Relaxed structures from a DFT study of Mn at the coincidence interface of Cu(111) with W(110)

They can include metastable forms and reference structures, such as a clean host or a free molecule. Learned potentials proposed many of the starting structures, and made any amorphous part.

A periodic cell (Cu119MnW64, net moment 3.6 μB), relaxed in r2SCAN with the first 36 atoms held:
184
Lattice="0 8.7579 0 -12.641 0 0 0 0.7303 21.6054" pbc="T T T"
W -0.008 2.207 18.65
W -1.585 4.397 18.65
W -0.008 6.586 18.65
W -1.585 8.776 18.65
W -6.326 2.131 18.687
W -9.49 2.154 18.694
W -3.163 2.186 18.675
W -7.908 4.32 18.687
W -4.744 4.343 18.694
W -11.07 4.376 18.675
W -9.49 6.533 18.694
W -6.326 6.51 18.687
W -3.163 6.565 18.675
W -7.908 8.699 18.687
W -4.744 8.722 18.694
W -11.07 8.755 18.675
Cu -0.149 0.766 20.852
Cu -2.719 0.875 20.915
Cu -7.755 1.314 20.92
Cu -1.443 2.955 20.852
Cu -11.514 3.065 20.915
Cu -6.479 3.503 20.92
Cu -0.149 5.145 20.852
Cu -2.719 5.254 20.915
Cu -7.755 5.693 20.92
Cu -1.443 7.334 20.852
Cu -11.514 7.444 20.915
Cu -6.479 7.882 20.92
Cu -10.264 1.044 20.977
Cu -5.219 1.21 20.967
Cu -3.969 3.233 20.977
Cu -9.015 3.4 20.967
Cu -10.264 5.423 20.977
Cu -5.219 5.589 20.967
Cu -3.969 7.612 20.977
Cu -9.015 7.779 20.967
Cu -0.151 1.71 1.345
Cu -1.423 3.901 1.343
Cu -0.151 6.09 1.346
Cu -1.424 8.279 1.345
Cu -2.698 1.743 1.377
Cu -10.239 1.806 1.415
Cu -7.727 1.893 1.432
Cu -5.239 1.861 1.44
Cu -11.518 3.934 1.377
Cu -3.976 3.994 1.418
Cu -8.974 4.053 1.438
Cu -6.486 4.081 1.435
Cu -2.699 6.123 1.378
Cu -10.238 6.185 1.417
Cu -5.239 6.24 1.442
Cu -7.727 6.271 1.434
Cu -11.517 8.312 1.379
Cu -8.974 8.43 1.438
Cu -3.976 8.372 1.418
Cu -6.486 8.46 1.434
Cu -1.41 1.037 3.411
Cu -11.521 1.054 3.43
Cu -2.674 3.244 3.428
Cu -0.147 3.228 3.408
Cu -11.52 5.434 3.43
Cu -1.41 5.418 3.411
Cu -2.677 7.621 3.434
Cu -0.147 7.607 3.41
Cu -8.986 1.102 3.494
Cu -6.471 1.114 3.509
Cu -3.945 1.079 3.467
Cu -10.255 3.27 3.46
Cu -7.727 3.304 3.511
Cu -5.211 3.293 3.5
Cu -8.985 5.481 3.5
Cu -6.471 5.491 3.515
Cu -3.946 5.458 3.472
Cu -10.251 7.647 3.467
Cu -7.726 7.68 3.512
Cu -5.212 7.669 3.502
Cu -10.253 0.339 5.524
Cu -2.653 0.321 5.494
Cu -0.136 0.307 5.479
Cu -11.521 2.509 5.491
Cu -3.91 2.538 5.514
Cu -1.389 2.499 5.476
Cu -8.994 2.557 5.545
Cu -10.254 4.719 5.524
Cu -2.651 4.701 5.493
Cu -0.136 4.689 5.478
Cu -11.518 6.888 5.494
Cu -3.92 6.912 5.53
Cu -1.392 6.878 5.479
Cu -7.718 0.377 5.571
Cu -5.187 0.366 5.554
Cu -6.454 2.571 5.573
Cu -5.189 4.744 5.569
Cu -7.715 4.755 5.588
Cu -8.983 6.931 5.563
Cu -6.454 6.944 5.581
Cu -2.615 1.759 7.548
Cu -0.133 1.721 7.561
Cu -10.275 1.798 7.57
Cu -7.736 1.892 7.608
Cu -5.146 1.87 7.589
Cu -11.53 3.937 7.555
Cu -1.372 3.916 7.554
Cu -8.995 4.047 7.613
Cu -3.881 4.007 7.58
Cu -2.621 6.14 7.553
Cu -0.133 6.099 7.56
Cu -10.268 6.177 7.575
Cu -5.168 6.24 7.622
Cu -7.712 6.262 7.648
Cu -11.528 8.314 7.556
Cu -1.374 8.294 7.556
Cu -8.988 8.425 7.613
Cu -3.891 8.382 7.582
Cu -6.44 8.459 7.638
Cu -6.439 4.064 7.669
Cu -11.497 0.928 9.646
Cu -3.864 1.133 9.625
Cu -2.628 3.158 9.626
Cu -10.249 3.275 9.624
Cu -11.493 5.306 9.643
Cu -3.872 5.534 9.633
Cu -2.631 7.544 9.628
Cu -10.25 7.657 9.623
Cu -1.372 0.854 9.678
Cu -9.011 1.251 9.671
Mn -6.426 1.415 9.741
Cu -0.11 3.027 9.687
Cu -5.106 3.515 9.711
Cu -1.38 5.233 9.676
Cu -9.004 5.642 9.684
Cu -0.111 7.405 9.685
Cu -5.14 7.849 9.696
Cu -7.726 7.914 9.739
Cu -7.744 3.585 9.759
Cu -6.422 5.758 9.755
W -4.733 2.146 11.945
W -11.057 2.187 11.912
W -1.585 2.205 11.915
W -9.488 4.347 11.927
W -3.158 4.369 11.91
W 0 4.397 11.918
W -4.745 6.521 11.934
W -11.06 6.567 11.911
W -1.581 6.584 11.915
W -9.474 8.72 11.919
W -3.166 8.745 11.908
W -12.639 8.774 11.92
W -7.919 2.132 11.969
W -6.325 4.304 11.952
W -7.897 6.505 11.954
W -6.322 8.698 11.975
W -6.322 2.147 14.194
W -9.485 2.161 14.176
W -3.164 2.173 14.165
W -0.003 2.189 14.158
W -7.905 4.34 14.188
W -4.743 4.348 14.177
W -11.064 4.367 14.164
W -1.584 4.376 14.158
W -9.485 6.54 14.174
W -6.324 6.523 14.188
W -3.164 6.552 14.163
W -0.002 6.567 14.158
W -11.063 8.746 14.163
W -7.909 8.715 14.193
W -4.74 8.724 14.183
W -1.584 8.755 14.157
W -7.906 2.149 16.449
W -11.064 2.177 16.43
W -4.743 2.161 16.444
W -1.584 2.189 16.42
W -6.324 4.338 16.449
W -9.485 4.351 16.441
W -3.165 4.367 16.43
W -0.003 4.379 16.42
W -7.906 6.527 16.449
W -4.743 6.539 16.444
W -11.064 6.557 16.429
W -1.585 6.568 16.419
W -9.486 8.729 16.441
W -6.324 8.716 16.45
W -3.165 8.745 16.43
W -0.003 8.757 16.419

A periodic cell (Cu119MnW64, net moment 3.7 μB), relaxed in r2SCAN with the first 36 atoms held:
184
Lattice="0 8.7579 0 -12.641 0 0 0 0.7303 21.6054" pbc="T T T"
W -0.008 2.207 18.65
W -1.585 4.397 18.65
W -0.008 6.586 18.65
W -1.585 8.776 18.65
W -6.326 2.131 18.687
W -9.49 2.154 18.694
W -3.163 2.186 18.675
W -7.908 4.32 18.687
W -4.744 4.343 18.694
W -11.07 4.376 18.675
W -9.49 6.533 18.694
W -6.326 6.51 18.687
W -3.163 6.565 18.675
W -7.908 8.699 18.687
W -4.744 8.722 18.694
W -11.07 8.755 18.675
Cu -0.149 0.766 20.852
Cu -2.719 0.875 20.915
Cu -7.755 1.314 20.92
Cu -1.443 2.955 20.852
Cu -11.514 3.065 20.915
Cu -6.479 3.503 20.92
Cu -0.149 5.145 20.852
Cu -2.719 5.254 20.915
Cu -7.755 5.693 20.92
Cu -1.443 7.334 20.852
Cu -11.514 7.444 20.915
Cu -6.479 7.882 20.92
Cu -10.264 1.044 20.977
Cu -5.219 1.21 20.967
Cu -3.969 3.233 20.977
Cu -9.015 3.4 20.967
Cu -10.264 5.423 20.977
Cu -5.219 5.589 20.967
Cu -3.969 7.612 20.977
Cu -9.015 7.779 20.967
Cu -0.161 1.702 1.344
Cu -1.433 3.889 1.341
Cu -0.161 6.081 1.345
Cu -1.433 8.269 1.343
Cu -2.709 1.734 1.376
Cu -10.25 1.798 1.418
Cu -7.74 1.885 1.434
Cu -5.251 1.853 1.438
Cu -11.527 3.925 1.379
Cu -8.986 4.046 1.439
Cu -3.987 3.985 1.416
Cu -6.499 4.075 1.432
Cu -2.708 6.113 1.377
Cu -10.25 6.177 1.419
Cu -5.25 6.232 1.44
Cu -7.739 6.265 1.436
Cu -11.527 8.304 1.379
Cu -8.987 8.423 1.442
Cu -3.987 8.364 1.416
Cu -6.498 8.453 1.435
Cu -11.542 1.039 3.43
Cu -1.43 1.021 3.408
Cu -2.696 3.226 3.43
Cu -0.167 3.211 3.41
Cu -11.543 5.417 3.433
Cu -1.43 5.395 3.407
Cu -2.696 7.604 3.43
Cu -0.168 7.589 3.41
Cu -9.008 1.089 3.501
Cu -6.492 1.1 3.512
Cu -3.966 1.062 3.465
Cu -10.271 3.257 3.464
Cu -7.749 3.291 3.511
Cu -5.235 3.279 3.494
Cu -3.964 5.441 3.468
Cu -9.009 5.469 3.5
Cu -6.491 5.48 3.512
Cu -10.275 7.633 3.47
Cu -7.748 7.669 3.514
Cu -5.231 7.655 3.5
Cu -10.288 0.321 5.529
Cu -2.682 0.294 5.487
Cu -0.168 0.281 5.476
Cu -11.546 2.488 5.487
Cu -3.953 2.511 5.512
Cu -1.423 2.473 5.478
Cu -10.285 4.702 5.526
Cu -2.682 4.67 5.497
Cu -0.168 4.66 5.486
Cu -1.423 6.838 5.471
Cu -11.553 6.864 5.5
Cu -3.945 6.887 5.525
Cu -5.215 0.345 5.557
Cu -7.749 0.363 5.579
Cu -9.016 2.538 5.559
Cu -6.486 2.553 5.574
Cu -7.749 4.744 5.576
Cu -5.216 4.726 5.557
Cu -9.017 6.918 5.562
Cu -6.483 6.932 5.578
Cu -2.677 1.722 7.541
Cu -0.167 1.694 7.548
Cu -1.421 8.233 7.536
Cu -10.301 1.78 7.575
Cu -5.212 1.837 7.603
Cu -7.754 1.877 7.637
Cu -11.563 3.911 7.558
Cu -1.418 3.872 7.573
Cu -9.025 4.035 7.609
Cu -3.932 3.958 7.574
Cu -6.483 4.066 7.635
Cu -2.669 6.086 7.565
Cu -0.176 6.061 7.574
Cu -10.305 6.159 7.579
Cu -5.205 6.216 7.61
Cu -7.753 6.256 7.639
Cu -11.575 8.289 7.567
Cu -3.923 8.341 7.58
Cu -9.029 8.411 7.612
Cu -6.481 8.443 7.637
Cu -11.499 0.92 9.641
Cu -3.993 1.063 9.623
Cu -10.262 3.265 9.624
Cu -11.513 5.286 9.646
Cu -3.979 5.415 9.628
Cu -10.271 7.643 9.627
Mn -1.439 0.789 9.687
Cu -9.015 1.241 9.684
Cu -6.487 1.335 9.734
Cu -0.138 3.022 9.685
Cu -2.718 3.098 9.65
Cu -5.224 3.404 9.669
Cu -7.756 3.536 9.738
Cu -1.442 5.185 9.702
Cu -9.021 5.622 9.682
Cu -6.479 5.716 9.734
Cu -2.734 7.436 9.658
Cu -0.14 7.357 9.704
Cu -5.218 7.789 9.669
Cu -7.757 7.912 9.74
W -11.053 2.186 11.906
W -4.727 2.16 11.923
W -1.569 2.208 11.946
W -9.467 4.34 11.927
W -6.311 4.324 11.948
W -12.633 4.401 11.921
W -3.148 4.384 11.916
W -4.734 6.536 11.923
W -11.042 6.559 11.912
W -1.568 6.601 11.923
W -9.471 8.72 11.927
W -6.307 8.703 11.947
W -12.611 8.774 11.938
W -3.158 8.758 11.924
W -7.89 2.134 11.953
W -7.889 6.511 11.951
W -12.631 2.192 14.169
W -9.476 2.162 14.174
W -6.316 2.151 14.181
W -3.161 2.182 14.172
W -7.897 4.341 14.183
W -11.055 4.367 14.164
W -4.735 4.354 14.173
W -1.576 4.383 14.164
W -9.476 6.541 14.175
W -6.315 6.53 14.182
W -12.635 6.567 14.164
W -3.157 6.558 14.166
W -11.055 8.747 14.166
W -7.897 8.719 14.183
W -4.736 8.732 14.174
W -1.577 8.759 14.169
W -11.059 2.178 16.43
W -7.901 2.15 16.446
W -4.74 2.164 16.442
W -1.581 2.192 16.423
W -6.32 4.34 16.446
W -12.639 4.38 16.422
W -9.48 4.352 16.441
W -3.162 4.37 16.433
W -7.901 6.529 16.446
W -4.74 6.543 16.441
W -11.059 6.557 16.43
W -1.581 6.569 16.422
W -9.48 8.73 16.442
W -6.32 8.719 16.446
W -3.162 8.748 16.433
W -12.639 8.758 16.423

A periodic cell (Cu119MnW64, net moment 3.7 μB), relaxed in r2SCAN with the first 36 atoms held:
184
Lattice="0 8.7579 0 -12.641 0 0 0 0.7303 21.6054" pbc="T T T"
W -0.008 2.207 18.65
W -1.585 4.397 18.65
W -0.008 6.586 18.65
W -1.585 8.776 18.65
W -6.326 2.131 18.687
W -9.49 2.154 18.694
W -3.163 2.186 18.675
W -7.908 4.32 18.687
W -4.744 4.343 18.694
W -11.07 4.376 18.675
W -9.49 6.533 18.694
W -6.326 6.51 18.687
W -3.163 6.565 18.675
W -7.908 8.699 18.687
W -4.744 8.722 18.694
W -11.07 8.755 18.675
Cu -0.149 0.766 20.852
Cu -2.719 0.875 20.915
Cu -7.755 1.314 20.92
Cu -1.443 2.955 20.852
Cu -11.514 3.065 20.915
Cu -6.479 3.503 20.92
Cu -0.149 5.145 20.852
Cu -2.719 5.254 20.915
Cu -7.755 5.693 20.92
Cu -1.443 7.334 20.852
Cu -11.514 7.444 20.915
Cu -6.479 7.882 20.92
Cu -10.264 1.044 20.977
Cu -5.219 1.21 20.967
Cu -3.969 3.233 20.977
Cu -9.015 3.4 20.967
Cu -10.264 5.423 20.977
Cu -5.219 5.589 20.967
Cu -3.969 7.612 20.977
Cu -9.015 7.779 20.967
Cu -0.169 1.703 1.346
Cu -1.441 3.892 1.344
Cu -0.169 6.082 1.345
Cu -1.441 8.271 1.344
Cu -2.716 1.734 1.376
Cu -10.259 1.8 1.421
Cu -7.75 1.886 1.436
Cu -5.26 1.853 1.436
Cu -11.536 3.927 1.381
Cu -8.997 4.046 1.443
Cu -3.996 3.985 1.414
Cu -6.509 4.074 1.431
Cu -2.716 6.112 1.374
Cu -10.258 6.18 1.419
Cu -5.26 6.232 1.436
Cu -7.75 6.266 1.433
Cu -11.536 8.307 1.381
Cu -8.996 8.425 1.443
Cu -3.995 8.364 1.414
Cu -6.508 8.453 1.433
Cu -11.559 1.042 3.436
Cu -1.446 1.022 3.411
Cu -2.712 3.227 3.427
Cu -0.184 3.213 3.412
Cu -11.556 5.422 3.431
Cu -1.445 5.402 3.411
Cu -2.712 7.601 3.426
Cu -0.184 7.592 3.413
Cu -9.024 1.092 3.503
Cu -6.508 1.1 3.511
Cu -3.981 1.061 3.462
Cu -10.291 3.257 3.472
Cu -7.765 3.291 3.513
Cu -5.25 3.276 3.492
Cu -3.982 5.44 3.462
Cu -9.025 5.471 3.502
Cu -6.512 5.481 3.505
Cu -10.291 7.638 3.471
Cu -7.764 7.671 3.513
Cu -5.248 7.655 3.496
Cu -10.309 0.329 5.532
Cu -2.705 0.284 5.482
Cu -0.195 0.286 5.488
Cu -11.577 2.49 5.501
Cu -3.971 2.506 5.511
Cu -1.448 2.473 5.479
Cu -10.309 4.707 5.53
Cu -5.246 4.724 5.54
Cu -2.704 4.674 5.488
Cu -0.189 4.668 5.477
Cu -11.573 6.871 5.497
Cu -3.97 6.881 5.519
Cu -1.447 6.852 5.487
Cu -5.238 0.343 5.553
Cu -7.772 0.366 5.579
Cu -9.041 2.541 5.564
Cu -6.508 2.551 5.575
Cu -7.776 4.746 5.576
Cu -9.039 6.923 5.562
Cu -6.508 6.93 5.576
Cu -2.703 1.692 7.537
Cu -0.217 1.694 7.574
Cu -10.337 1.792 7.583
Cu -5.231 1.832 7.604
Cu -7.785 1.88 7.64
Cu -11.598 3.921 7.559
Cu -1.445 3.881 7.556
Cu -9.059 4.041 7.615
Cu -3.969 3.961 7.551
Cu -6.52 4.062 7.627
Cu -2.696 6.087 7.566
Cu -0.203 6.077 7.562
Cu -10.332 6.173 7.579
Cu -5.236 6.2 7.603
Cu -7.785 6.26 7.64
Cu -11.6 8.301 7.56
Cu -3.961 8.32 7.569
Cu -1.453 8.253 7.578
Cu -9.056 8.422 7.615
Cu -6.51 8.442 7.634
Cu -11.563 0.938 9.636
Cu -4.037 0.989 9.621
Cu -10.31 3.296 9.635
Cu -11.556 5.32 9.632
Cu -4.001 5.411 9.63
Cu -10.312 7.677 9.631
Cu -1.472 0.785 9.714
Cu -9.065 1.265 9.694
Cu -6.521 1.325 9.723
Mn -2.754 3.048 9.669
Cu -0.167 3.016 9.686
Cu -5.284 3.4 9.654
Cu -7.804 3.541 9.744
Cu -1.452 5.208 9.688
Cu -9.065 5.646 9.692
Cu -6.523 5.694 9.725
Cu -2.753 7.449 9.661
Cu -0.177 7.398 9.687
Cu -5.27 7.739 9.657
Cu -7.795 7.921 9.742
W -11.04 2.176 11.914
W -4.718 2.165 11.919
W -9.462 4.338 11.933
W -6.301 4.328 11.947
W -12.627 4.395 11.912
W -3.143 4.382 11.942
W -4.721 6.546 11.923
W -11.04 6.554 11.91
W -1.563 6.593 11.923
W -9.459 8.715 11.932
W -6.301 8.707 11.942
W -12.613 8.768 11.921
W -3.136 8.773 11.913
W -7.877 2.13 11.951
W -1.534 2.209 11.951
W -7.882 6.51 11.952
W -12.627 2.188 14.165
W -9.47 2.159 14.176
W -6.309 2.153 14.181
W -3.154 2.18 14.174
W -7.891 4.339 14.182
W -11.049 4.366 14.165
W -4.733 4.356 14.179
W -1.566 4.383 14.172
W -9.471 6.539 14.176
W -6.309 6.532 14.181
W -12.629 6.567 14.159
W -3.151 6.563 14.167
W -11.048 8.743 14.166
W -7.89 8.718 14.183
W -4.729 8.734 14.171
W -1.57 8.757 14.165
W -11.054 2.177 16.431
W -7.897 2.15 16.446
W -4.737 2.164 16.442
W -1.577 2.19 16.424
W -6.317 4.341 16.446
W -12.635 4.379 16.421
W -9.477 4.351 16.442
W -3.159 4.37 16.433
W -7.898 6.529 16.446
W -4.737 6.544 16.442
W -11.055 6.556 16.43
W -1.577 6.57 16.423
W -9.476 8.73 16.442
W -6.316 8.72 16.445
W -3.159 8.748 16.432
W -12.636 8.758 16.421

A periodic cell (Cu119MnW64, net moment 3.6 μB), relaxed in r2SCAN with the first 36 atoms held:
184
Lattice="0 8.7579 0 -12.641 0 0 0 0.7303 21.6054" pbc="T T T"
W -0.008 2.207 18.65
W -1.585 4.397 18.65
W -0.008 6.586 18.65
W -1.585 8.776 18.65
W -6.326 2.131 18.687
W -9.49 2.154 18.694
W -3.163 2.186 18.675
W -7.908 4.32 18.687
W -4.744 4.343 18.694
W -11.07 4.376 18.675
W -9.49 6.533 18.694
W -6.326 6.51 18.687
W -3.163 6.565 18.675
W -7.908 8.699 18.687
W -4.744 8.722 18.694
W -11.07 8.755 18.675
Cu -0.149 0.766 20.852
Cu -2.719 0.875 20.915
Cu -7.755 1.314 20.92
Cu -1.443 2.955 20.852
Cu -11.514 3.065 20.915
Cu -6.479 3.503 20.92
Cu -0.149 5.145 20.852
Cu -2.719 5.254 20.915
Cu -7.755 5.693 20.92
Cu -1.443 7.334 20.852
Cu -11.514 7.444 20.915
Cu -6.479 7.882 20.92
Cu -10.264 1.044 20.977
Cu -5.219 1.21 20.967
Cu -3.969 3.233 20.977
Cu -9.015 3.4 20.967
Cu -10.264 5.423 20.977
Cu -5.219 5.589 20.967
Cu -3.969 7.612 20.977
Cu -9.015 7.779 20.967
Cu -0.144 1.71 1.345
Cu -1.416 3.899 1.343
Cu -0.143 6.09 1.343
Cu -1.417 8.279 1.344
Cu -2.691 1.743 1.379
Cu -10.23 1.805 1.416
Cu -7.718 1.892 1.433
Cu -5.23 1.86 1.442
Cu -11.509 3.932 1.378
Cu -3.968 3.994 1.418
Cu -8.966 4.052 1.436
Cu -6.478 4.082 1.435
Cu -2.691 6.123 1.378
Cu -10.231 6.185 1.414
Cu -5.23 6.239 1.442
Cu -7.718 6.272 1.433
Cu -11.509 8.312 1.378
Cu -8.966 8.431 1.437
Cu -3.968 8.372 1.419
Cu -6.477 8.459 1.436
Cu -1.394 1.036 3.412
Cu -11.505 1.054 3.429
Cu -2.661 3.241 3.431
Cu -0.132 3.226 3.41
Cu -11.506 5.433 3.428
Cu -1.392 5.416 3.406
Cu -2.662 7.621 3.435
Cu -0.131 7.607 3.409
Cu -8.969 1.101 3.496
Cu -6.455 1.111 3.514
Cu -3.931 1.077 3.471
Cu -10.237 3.267 3.464
Cu -7.712 3.302 3.508
Cu -5.196 3.291 3.498
Cu -8.973 5.482 3.491
Cu -6.456 5.493 3.513
Cu -3.93 5.458 3.47
Cu -10.236 7.647 3.465
Cu -7.711 7.681 3.514
Cu -5.196 7.668 3.503
Cu -10.23 0.337 5.523
Cu -2.63 0.32 5.496
Cu -0.111 0.307 5.48
Cu -11.496 2.505 5.494
Cu -3.896 2.533 5.522
Cu -1.369 2.495 5.479
Cu -10.234 4.716 5.52
Cu -2.623 4.702 5.483
Cu -0.11 4.685 5.478
Cu -11.495 6.886 5.492
Cu -3.897 6.911 5.532
Cu -1.365 6.876 5.475
Cu -7.693 0.377 5.583
Cu -5.166 0.362 5.561
Cu -8.963 2.55 5.557
Cu -6.433 2.568 5.571
Cu -5.165 4.747 5.556
Cu -7.705 4.76 5.565
Cu -8.963 6.929 5.558
Cu -6.43 6.946 5.588
Cu -1.335 3.914 7.548
Cu -2.582 6.146 7.547
Cu -0.1 1.716 7.564
Cu -10.237 1.788 7.574
Cu -2.596 1.761 7.555
Cu -7.682 1.89 7.642
Cu -5.138 1.866 7.608
Cu -11.496 3.927 7.561
Cu -8.971 4.04 7.603
Cu -3.843 4.012 7.561
Cu -6.432 4.087 7.613
Cu -0.096 6.097 7.561
Cu -10.239 6.168 7.573
Cu -5.135 6.234 7.637
Cu -7.688 6.266 7.644
Cu -11.494 8.307 7.559
Cu -1.338 8.297 7.551
Cu -8.962 8.417 7.608
Cu -3.862 8.382 7.583
Cu -6.41 8.456 7.652
Cu -3.856 1.151 9.638
Cu -10.2 3.242 9.63
Cu -2.574 3.171 9.62
Cu -3.805 5.569 9.64
Cu -10.2 7.621 9.627
Cu -2.583 7.581 9.62
Cu -11.447 0.902 9.653
Cu -1.337 0.871 9.67
Cu -8.956 1.221 9.666
Cu -6.406 1.351 9.742
Cu -0.06 3.018 9.693
Cu -7.701 3.542 9.727
Mn -5.114 3.526 9.71
Cu -1.33 5.241 9.664
Cu -11.445 5.282 9.655
Cu -8.955 5.603 9.669
Cu -0.069 7.398 9.689
Cu -7.694 7.915 9.738
Cu -5.103 7.87 9.705
Cu -6.403 5.782 9.768
W -7.901 2.134 11.94
W -11.064 2.188 11.915
W -1.59 2.199 11.916
W -9.487 4.351 11.926
W -3.171 4.36 11.917
W -0.01 4.397 11.919
W -4.757 6.51 11.931
W -11.068 6.57 11.914
W -1.588 6.578 11.91
W -9.487 8.73 11.923
W -3.171 8.737 11.912
W -0.006 8.776 11.919
W -4.748 2.145 11.957
W -6.357 4.32 11.981
W -7.918 6.517 11.953
W -6.327 8.692 11.955
W -6.333 2.144 14.195
W -9.49 2.163 14.173
W -3.167 2.17 14.171
W -0.007 2.189 14.158
W -7.912 4.34 14.188
W -4.746 4.346 14.186
W -11.069 4.369 14.164
W -1.59 4.375 14.158
W -9.491 6.543 14.176
W -6.329 6.529 14.19
W -3.17 6.55 14.163
W -0.008 6.568 14.158
W -11.068 8.747 14.164
W -7.911 8.719 14.183
W -4.749 8.721 14.178
W -1.59 8.752 14.156
W -7.909 2.149 16.447
W -11.067 2.178 16.43
W -4.747 2.159 16.445
W -1.587 2.187 16.42
W -9.489 4.351 16.442
W -3.167 4.366 16.432
W -0.006 4.378 16.42
W -7.909 6.529 16.447
W -4.746 6.54 16.444
W -11.067 6.557 16.43
W -1.588 6.567 16.419
W -9.489 8.731 16.44
W -6.327 8.716 16.45
W -3.168 8.744 16.431
W -0.006 8.757 16.419
W -6.327 4.338 16.45

A periodic cell (Cu119MnW64, net moment 3.6 μB), relaxed in r2SCAN with the first 36 atoms held:
184
Lattice="0 8.7579 0 -12.641 0 0 0 0.7303 21.6054" pbc="T T T"
W -0.008 2.207 18.65
W -1.585 4.397 18.65
W -0.008 6.586 18.65
W -1.585 8.776 18.65
W -6.326 2.131 18.687
W -9.49 2.154 18.694
W -3.163 2.186 18.675
W -7.908 4.32 18.687
W -4.744 4.343 18.694
W -11.07 4.376 18.675
W -9.49 6.533 18.694
W -6.326 6.51 18.687
W -3.163 6.565 18.675
W -7.908 8.699 18.687
W -4.744 8.722 18.694
W -11.07 8.755 18.675
Cu -0.149 0.766 20.852
Cu -2.719 0.875 20.915
Cu -7.755 1.314 20.92
Cu -1.443 2.955 20.852
Cu -11.514 3.065 20.915
Cu -6.479 3.503 20.92
Cu -0.149 5.145 20.852
Cu -2.719 5.254 20.915
Cu -7.755 5.693 20.92
Cu -1.443 7.334 20.852
Cu -11.514 7.444 20.915
Cu -6.479 7.882 20.92
Cu -10.264 1.044 20.977
Cu -5.219 1.21 20.967
Cu -3.969 3.233 20.977
Cu -9.015 3.4 20.967
Cu -10.264 5.423 20.977
Cu -5.219 5.589 20.967
Cu -3.969 7.612 20.977
Cu -9.015 7.779 20.967
Cu -0.16 1.706 1.345
Cu -1.432 3.896 1.343
Cu -0.16 6.086 1.345
Cu -1.432 8.274 1.345
Cu -2.707 1.739 1.377
Cu -10.249 1.803 1.419
Cu -7.739 1.889 1.433
Cu -5.249 1.856 1.437
Cu -11.526 3.931 1.379
Cu -8.986 4.05 1.439
Cu -3.985 3.987 1.414
Cu -6.497 4.077 1.433
Cu -2.707 6.117 1.377
Cu -10.248 6.182 1.419
Cu -5.249 6.235 1.438
Cu -7.738 6.268 1.434
Cu -11.526 8.309 1.38
Cu -8.986 8.428 1.441
Cu -3.985 8.367 1.415
Cu -6.497 8.456 1.433
Cu -11.54 1.047 3.434
Cu -1.427 1.029 3.411
Cu -2.693 3.234 3.43
Cu -0.163 3.221 3.408
Cu -11.539 5.428 3.432
Cu -1.427 5.408 3.412
Cu -2.693 7.612 3.431
Cu -0.165 7.599 3.413
Cu -9.006 1.097 3.5
Cu -6.491 1.106 3.508
Cu -3.963 1.069 3.462
Cu -10.272 3.264 3.469
Cu -7.749 3.298 3.508
Cu -5.23 3.282 3.495
Cu -3.963 5.444 3.462
Cu -9.004 5.476 3.5
Cu -6.49 5.485 3.512
Cu -10.271 7.642 3.469
Cu -7.745 7.676 3.512
Cu -5.23 7.66 3.495
Cu -10.282 0.332 5.528
Cu -2.677 0.304 5.489
Cu -0.166 0.295 5.486
Cu -5.213 0.353 5.545
Cu -11.546 2.498 5.497
Cu -3.942 2.517 5.515
Cu -1.414 2.486 5.474
Cu -10.28 4.714 5.527
Cu -2.677 4.684 5.494
Cu -0.161 4.677 5.48
Cu -11.546 6.879 5.498
Cu -3.943 6.888 5.511
Cu -1.419 6.863 5.485
Cu -7.746 0.373 5.578
Cu -9.016 2.548 5.56
Cu -6.489 2.562 5.564
Cu -5.213 4.728 5.556
Cu -7.744 4.751 5.581
Cu -9.011 6.926 5.561
Cu -6.48 6.94 5.578
Cu -2.65 1.735 7.545
Cu -0.166 1.704 7.566
Cu -10.302 1.792 7.579
Cu -7.756 1.888 7.636
Cu -5.214 1.853 7.583
Cu -11.56 3.927 7.558
Cu -1.403 3.899 7.556
Cu -9.023 4.045 7.614
Cu -3.919 3.967 7.576
Cu -6.476 4.067 7.644
Cu -2.66 6.109 7.56
Cu -0.167 6.087 7.565
Cu -10.298 6.173 7.578
Cu -5.201 6.213 7.602
Cu -7.747 6.265 7.641
Cu -11.565 8.304 7.562
Cu -3.925 8.34 7.554
Cu -1.418 8.272 7.574
Cu -9.023 8.422 7.612
Cu -6.474 8.458 7.638
Cu -11.517 0.925 9.646
Cu -2.659 3.141 9.629
Cu -10.273 3.279 9.628
Cu -11.521 5.306 9.64
Cu -3.947 5.451 9.62
Cu -10.273 7.656 9.628
Cu -1.404 0.819 9.692
Mn -3.956 1.072 9.652
Cu -9.029 1.252 9.686
Cu -6.495 1.36 9.731
Cu -0.136 3.017 9.685
Cu -5.192 3.432 9.686
Cu -7.761 3.542 9.745
Cu -1.413 5.222 9.685
Cu -9.026 5.631 9.684
Cu -6.482 5.701 9.732
Cu -0.142 7.396 9.692
Cu -2.704 7.481 9.656
Cu -5.231 7.76 9.654
Cu -7.759 7.921 9.737
W -11.052 2.183 11.912
W -1.579 2.204 11.916
W -9.472 4.342 11.928
W -12.632 4.391 11.917
W -3.157 4.373 11.908
W -7.888 6.514 11.949
W -4.726 6.537 11.919
W -11.048 6.56 11.912
W -1.565 6.58 11.925
W -9.466 8.719 11.927
W -6.3 8.705 11.937
W -12.628 8.771 11.925
W -3.131 8.754 11.946
W -7.893 2.134 11.955
W -4.749 2.158 11.959
W -6.318 4.327 11.954
W -12.636 2.189 14.16
W -9.479 2.161 14.174
W -6.319 2.151 14.189
W -3.153 2.179 14.176
W -7.898 4.341 14.185
W -11.057 4.366 14.164
W -4.736 4.355 14.178
W -1.578 4.377 14.158
W -9.477 6.54 14.174
W -6.316 6.531 14.18
W -12.636 6.565 14.161
W -3.159 6.553 14.167
W -11.055 8.745 14.164
W -7.897 8.718 14.182
W -4.741 8.728 14.185
W -1.575 8.756 14.166
W -11.06 2.177 16.43
W -7.902 2.15 16.447
W -4.741 2.163 16.444
W -1.581 2.19 16.422
W -6.321 4.341 16.447
W -9.482 4.351 16.441
W -3.161 4.369 16.433
W 0.001 4.379 16.42
W -7.902 6.529 16.446
W -4.741 6.541 16.444
W -11.059 6.556 16.43
W -1.581 6.568 16.421
W -9.48 8.73 16.441
W -6.321 8.719 16.448
W -3.162 8.746 16.434
W -12.639 8.757 16.422
